Relaxed structures: I4/mmm ZrH2(101) on Fm-3m Cu(111)

6 cells of ZrH2(101) on 11 of Cu(111), with [1-1-1] along [2-31]; the film is strained by +4.6% and −2.7% in the plane and −0.9% along its normal. The learned potential PET-MAD placed the film on the substrate, for up to three pairs of terminations. DFT then relaxed up to 6 Å on each side of the interface, with the rest of the substrate held and the rest of the film rigid, and the same atoms of each slab alone.

The interface (66 Cu, 48 H and 24 Zr atoms), relaxed in r2SCAN+rVV10:
138
Lattice="-1.262 6.5574 0 -8.8338 -2.1858 0 0 0 35.84" pbc="T T F"
Cu -7.571 -1.462 7.022
Cu -8.833 0.724 7.022
Cu -6.309 0.724 7.022
Cu -3.785 0.724 7.022
Cu -1.261 0.724 7.022
Cu -7.571 2.909 7.022
Cu -5.047 2.909 7.022
Cu -2.523 2.909 7.022
Cu -6.309 5.095 7.022
Cu -3.785 5.095 7.022
Cu -1.261 5.095 7.022
Cu -8.834 -0.734 9.05
Cu -6.31 -0.734 9.05
Cu -3.786 -0.734 9.05
Cu -7.572 1.452 9.05
Cu -5.048 1.452 9.05
Cu -2.524 1.452 9.05
Cu -8.834 3.638 9.05
Cu -6.31 3.638 9.05
Cu -3.786 3.638 9.05
Cu -1.262 3.638 9.05
Cu -2.524 5.824 9.05
Cu -8.829 -2.184 11.082
Cu -7.567 0.002 11.082
Cu -5.043 0.002 11.082
Cu -2.519 0.002 11.082
Cu -8.829 2.188 11.082
Cu -6.305 2.188 11.082
Cu -3.781 2.188 11.082
Cu -1.257 2.188 11.082
Cu -7.567 4.374 11.082
Cu -5.043 4.374 11.082
Cu -2.519 4.374 11.082
Cu -7.564 -1.449 13.135
Cu -8.84 0.739 13.142
Cu -6.312 0.72 13.137
Cu -3.784 0.72 13.129
Cu -1.258 0.725 13.122
Cu -7.562 2.906 13.116
Cu -5.049 2.917 13.146
Cu -2.519 2.918 13.146
Cu -3.795 5.108 13.118
Cu -1.26 5.089 13.137
Cu -6.315 5.097 13.168
Cu -8.799 3.635 15.126
Cu -8.849 -0.712 15.154
Cu -3.787 -0.742 15.216
Cu -7.58 1.448 15.184
Cu -5.043 1.429 15.153
Cu -2.507 1.432 15.161
Cu -6.336 3.611 15.221
Cu -3.79 3.679 15.162
Cu -2.543 5.801 15.151
Cu -6.316 -0.717 15.255
Cu -1.269 3.64 15.268
Cu -10.081 4.338 17.03
Cu -3.768 2.224 17.069
Cu -6.266 2.066 17.248
Cu -5.11 4.293 17.241
Cu -7.678 -0.001 17.279
Cu -4.957 -0.003 17.333
Cu -2.482 -0.03 17.287
Cu -1.292 2.137 17.327
Cu -8.788 2.255 17.258
Cu -7.59 4.429 17.337
Cu -2.516 4.354 17.407
H -4.381 -0.056 19.107
H -1.565 1.792 19.08
H -8.238 4.648 19.084
H -2.231 4.97 19.121
H -7.691 1.382 19.226
H -4.964 3.263 19.161
Zr -0.235 0.26 19.619
Zr -3.599 1.716 19.644
Zr -6.357 -0.108 19.742
Zr -6.945 3.154 19.727
Zr -4.221 5.028 19.722
Zr -0.849 3.54 19.752
H -8.355 -0.166 20.423
H -2.22 0.269 20.399
H -5.581 1.681 20.424
H -8.968 3.169 20.409
H -2.875 3.507 20.429
H -6.231 4.973 20.433
H -6.301 0.02 21.814
H -0.203 0.385 21.761
H -3.572 1.846 21.771
H -6.932 3.302 21.809
H -0.836 3.669 21.817
H -4.194 5.129 21.802
Zr -8.315 -0.023 22.504
Zr -2.205 0.363 22.482
Zr -5.573 1.808 22.506
Zr -8.946 3.277 22.494
Zr -2.849 3.622 22.503
Zr -6.206 5.087 22.504
H -6.939 -1.467 23.164
H -4.2 0.356 23.16
H -7.577 1.813 23.166
H -1.473 2.178 23.163
H -4.837 3.634 23.163
H -2.109 5.458 23.158
H -8.23 0.236 24.549
H -2.13 0.601 24.549
H -5.496 2.058 24.549
H -8.861 3.515 24.549
H -2.761 3.879 24.549
H -6.127 5.337 24.549
Zr -6.866 -1.235 25.211
Zr -4.131 0.586 25.211
Zr -7.497 2.043 25.211
Zr -1.397 2.408 25.211
Zr -4.763 3.865 25.211
Zr -2.028 5.686 25.211
H -8.862 -1.236 25.95
H -6.127 0.585 25.95
H -9.492 2.042 25.95
H -3.393 2.407 25.95
H -6.758 3.864 25.95
H -4.024 5.685 25.95
H -6.788 -0.998 27.339
H -4.054 0.824 27.339
H -7.419 2.281 27.339
H -1.319 2.645 27.339
H -4.685 4.102 27.339
H -1.95 5.924 27.339
Zr -8.781 -0.994 27.967
Zr -2.682 -0.63 27.967
Zr -6.047 0.827 27.967
Zr -9.412 2.284 27.967
Zr -3.313 2.649 27.967
Zr -6.678 4.106 27.967
H -4.693 -0.702 28.829
H -8.058 0.755 28.829
H -1.958 1.119 28.829
H -5.324 2.576 28.829
H -8.689 4.033 28.829
H -2.59 4.398 28.829

The strained slab of I4/mmm ZrH2(101) alone (48 H and 24 Zr atoms), relaxed in r2SCAN+rVV10:
72
Lattice="-1.262 6.5574 0 -8.8338 -2.1858 0 0 0 23.04" pbc="T T F"
H -4.419 -0.271 6.58
H -7.784 1.187 6.579
H -1.685 1.551 6.58
H -5.05 3.008 6.58
H -8.415 4.465 6.58
H -2.316 4.83 6.58
Zr -6.438 -0.333 7.437
Zr -0.339 0.031 7.437
Zr -3.704 1.489 7.437
Zr -7.069 2.946 7.437
Zr -0.97 3.31 7.437
Zr -4.335 4.767 7.437
H -8.435 -0.332 8.043
H -2.336 0.032 8.043
H -5.701 1.489 8.043
H -9.066 2.946 8.043
H -2.967 3.311 8.043
H -6.332 4.768 8.043
H -6.369 -0.119 9.438
H -0.27 0.245 9.438
H -3.635 1.702 9.438
H -7 3.159 9.438
H -0.901 3.523 9.438
H -4.266 4.981 9.438
Zr -8.364 -0.115 10.159
Zr -2.264 0.249 10.159
Zr -5.63 1.707 10.159
Zr -8.995 3.164 10.159
Zr -2.895 3.528 10.159
Zr -6.261 4.985 10.159
H -6.998 -1.574 10.823
H -4.264 0.247 10.823
H -7.629 1.704 10.823
H -1.53 2.069 10.823
H -4.895 3.526 10.823
H -2.16 5.347 10.823
H -8.28 0.16 12.203
H -2.18 0.524 12.203
H -5.546 1.982 12.203
H -8.911 3.439 12.203
H -2.811 3.803 12.203
H -6.177 5.26 12.203
Zr -6.916 -1.312 12.865
Zr -4.182 0.51 12.865
Zr -7.547 1.967 12.865
Zr -1.447 2.331 12.865
Zr -4.813 3.789 12.865
Zr -2.078 5.61 12.865
H -8.912 -1.312 13.604
H -6.177 0.509 13.604
H -9.543 1.966 13.604
H -3.443 2.331 13.604
H -6.808 3.788 13.604
H -4.074 5.609 13.604
H -6.838 -1.074 14.993
H -4.104 0.747 14.993
H -7.469 2.205 14.993
H -1.369 2.569 14.993
H -4.735 4.026 14.993
H -2 5.848 14.993
Zr -8.832 -1.071 15.621
Zr -6.097 0.751 15.621
Zr -9.463 2.208 15.621
Zr -3.363 2.572 15.621
Zr -6.728 4.03 15.621
Zr -3.994 5.851 15.621
H -4.743 -0.779 16.483
H -8.108 0.679 16.483
H -2.009 1.043 16.483
H -5.374 2.5 16.483
H -8.739 3.957 16.483
H -2.64 4.322 16.483
